Relaxed crystal structures

ZrReOs (Cmcm), relaxed in r2SCAN:
{"group": "Cmcm", "cell": {"a": 5.105, "b": 9.186, "c": 8.717}, "sites": [["Zr", "8f", 0, 0.3348, 0.0648], ["Os", "4a", 0, 0, 0], ["Os", "4c", 0, 0.8238, 0.25], ["Re", "8g", 0.2558, 0.083, 0.25]]}

ZrBeB (P-6m2), no spin, relaxed in r2SCAN:
{"group": "P-6m2", "cell": {"a": 6.793, "c": 3.53}, "sites": [["Zr", "1a", 0, 0, 0], ["Zr", "3j", 0.491, 0.509, 0], ["B", "1d", "1/3", "2/3", 0.5], ["B", "3k", 0.1737, 0.8263, 0.5], ["Be", "1f", "2/3", "1/3", 0.5], ["Be", "3k", 0.8395, 0.1605, 0.5]]}

ZrCoSi (Pnma), no spin, relaxed in r2SCAN:
{"group": "Pnma", "cell": {"a": 6.455, "b": 3.843, "c": 7.077}, "sites": [["Zr", "4c", 0.0052, 0.25, 0.6954], ["Co", "4c", 0.1422, 0.25, 0.0691], ["Si", "4c", 0.7832, 0.25, 0.1025]]}
